Relaxed point defects in TaNb6Au (Pm-3)

Each is one defect in a periodic cell, named by the atoms that it adds and removes. Nearby atoms may have rearranged, and its site needn't be the most stable one. Unless it was free, the lattice is the bulk crystal's, which may come from another functional.

One Ta vacancy (Au8Nb48Ta7), relaxed in r2SCAN:
63
Lattice="10.4997 0 0 0 10.4997 0 0 0 10.4997" pbc="T T T"
Ta 5.25 0 0
Nb 2.651 1.278 0
Nb 7.849 1.278 0
Nb 2.618 3.921 0
Nb 7.881 3.921 0
Ta 0 5.25 0
Ta 5.25 5.25 0
Nb 2.618 6.579 0
Nb 7.881 6.579 0
Nb 2.651 9.222 0
Nb 7.849 9.222 0
Nb 5.25 2.621 1.303
Nb 0 2.651 1.278
Nb 0 7.849 1.278
Nb 5.25 7.879 1.303
Nb 3.921 0 2.618
Nb 6.579 0 2.618
Au 2.626 2.626 2.626
Au 7.874 2.626 2.626
Nb 1.303 5.25 2.621
Nb 3.952 5.25 2.622
Nb 6.548 5.25 2.622
Nb 9.197 5.25 2.621
Au 2.626 7.874 2.626
Au 7.874 7.874 2.626
Nb 1.278 0 2.651
Nb 9.222 0 2.651
Nb 0 2.618 3.921
Nb 0 7.881 3.921
Nb 5.25 2.622 3.952
Nb 5.25 7.878 3.952
Ta 0 0 5.25
Ta 5.25 0 5.25
Nb 2.621 1.303 5.25
Nb 7.879 1.303 5.25
Nb 2.622 3.952 5.25
Nb 7.878 3.952 5.25
Ta 0 5.25 5.25
Ta 5.25 5.25 5.25
Nb 2.622 6.548 5.25
Nb 7.878 6.548 5.25
Nb 2.621 9.197 5.25
Nb 7.879 9.197 5.25
Nb 5.25 2.622 6.548
Nb 5.25 7.878 6.548
Nb 0 2.618 6.579
Nb 0 7.881 6.579
Nb 1.278 0 7.849
Nb 9.222 0 7.849
Nb 3.921 0 7.881
Nb 6.579 0 7.881
Au 2.626 2.626 7.874
Au 7.874 2.626 7.874
Nb 1.303 5.25 7.879
Nb 3.952 5.25 7.878
Nb 6.548 5.25 7.878
Nb 9.197 5.25 7.879
Au 2.626 7.874 7.874
Au 7.874 7.874 7.874
Nb 5.25 2.621 9.197
Nb 0 2.651 9.222
Nb 0 7.849 9.222
Nb 5.25 7.879 9.197

One Nb vacancy (Au8Nb47Ta8), relaxed in r2SCAN:
63
Lattice="10.4997 0 0 0 10.4997 0 0 0 10.4997" pbc="T T T"
Ta 0.02 0 0.043
Nb 7.88 1.285 0.03
Nb 7.88 9.214 0.03
Ta 5.218 0 0.055
Nb 5.237 2.59 1.317
Nb 0.008 2.67 1.304
Nb 0.008 7.829 1.304
Nb 5.237 7.91 1.317
Nb 3.708 0 2.625
Nb 6.551 0 2.625
Nb 9.31 0 2.625
Au 7.883 2.622 2.625
Au 2.602 2.662 2.625
Nb 1.309 5.25 2.625
Nb 3.96 5.25 2.625
Nb 6.542 5.25 2.625
Nb 9.176 5.25 2.625
Au 2.602 7.838 2.625
Au 7.883 7.877 2.625
Nb 5.237 2.59 3.933
Nb 0.008 2.67 3.946
Nb 0.008 7.829 3.946
Nb 5.237 7.91 3.933
Ta 0.02 0 5.206
Ta 5.218 0 5.194
Nb 7.88 1.285 5.22
Nb 7.88 9.214 5.22
Nb 2.645 1.329 5.256
Nb 7.871 3.934 5.253
Nb 2.623 3.961 5.272
Ta 5.262 5.25 5.26
Ta 10.483 5.25 5.251
Nb 2.623 6.539 5.272
Nb 7.871 6.566 5.253
Nb 2.645 9.17 5.256
Nb 5.25 2.615 6.544
Nb 10.495 2.593 6.537
Nb 5.25 7.885 6.544
Nb 10.495 7.907 6.537
Nb 1.278 0 7.875
Nb 3.936 0 7.875
Nb 6.546 0 7.875
Nb 9.194 0 7.875
Au 2.618 2.62 7.875
Au 7.875 2.608 7.875
Nb 1.29 5.25 7.875
Nb 3.957 5.25 7.875
Nb 6.561 5.25 7.875
Nb 9.205 5.25 7.875
Au 2.618 7.88 7.875
Au 7.875 7.892 7.875
Nb 5.25 2.615 9.205
Nb 10.495 2.593 9.212
Nb 5.25 7.885 9.205
Nb 10.495 7.907 9.212
Nb 2.645 1.329 10.494
Nb 7.871 3.934 10.496
Nb 2.623 3.961 10.478
Ta 5.262 5.25 10.49
Ta 10.483 5.25 10.498
Nb 2.623 6.539 10.478
Nb 7.871 6.566 10.496
Nb 2.645 9.17 10.494

One Au vacancy (Au7Nb48Ta8), relaxed in r2SCAN:
63
Lattice="10.4997 0 0 0 10.4997 0 0 0 10.4997" pbc="T T T"
Ta 5.275 0.032 0.003
Nb 7.864 1.312 0.012
Nb 7.864 3.939 0.012
Ta 5.275 5.218 0.003
Ta 0.006 5.26 0.003
Nb 2.652 6.555 0.027
Nb 2.652 9.195 0.027
Ta 0.006 10.49 0.003
Nb 2.665 1.325 0.097
Nb 2.665 3.925 0.097
Nb 0.069 2.625 1.32
Nb 0.019 7.875 1.306
Nb 5.253 7.875 1.319
Nb 5.329 2.625 1.475
Nb 6.593 5.263 2.597
Nb 9.21 5.258 2.62
Nb 3.962 5.356 2.606
Au 2.595 7.875 2.65
Au 7.883 7.875 2.63
Nb 3.962 10.394 2.606
Nb 6.593 10.487 2.597
Nb 9.21 10.492 2.62
Nb 1.333 0.043 2.651
Au 7.954 2.625 2.668
Nb 1.333 5.208 2.651
Nb 2.814 2.625 2.792
Nb 0.126 2.625 3.944
Nb -0.001 7.875 3.97
Nb 5.264 7.875 3.996
Ta 5.24 0.067 5.211
Nb 7.939 1.307 5.243
Nb 7.939 3.944 5.243
Ta 5.24 5.184 5.211
Ta 10.498 5.268 5.279
Nb 7.853 6.532 5.251
Nb 2.65 6.569 5.273
Nb 2.65 9.182 5.273
Nb 7.853 9.218 5.251
Ta 10.498 10.483 5.279
Nb 2.56 1.276 5.368
Nb 2.56 3.974 5.368
Nb 5.265 2.625 6.445
Nb 0.005 2.625 6.596
Nb 5.272 7.875 6.561
Nb 10.494 7.875 6.557
Nb 1.321 0.002 7.908
Nb 3.978 0.027 7.883
Nb 6.544 0.026 7.853
Au 2.637 2.625 7.936
Au 7.879 2.625 7.872
Nb 1.321 5.249 7.908
Nb 3.978 5.224 7.883
Nb 6.544 5.224 7.853
Nb 9.193 5.255 7.891
Au 2.645 7.875 7.892
Au 7.871 7.875 7.877
Nb 9.193 10.496 7.891
Nb 0.005 2.625 9.209
Nb 5.264 2.625 9.196
Nb 0.017 7.875 9.208
Nb 5.254 7.875 9.193
Nb 7.881 6.547 10.495
Nb 7.881 9.203 10.495
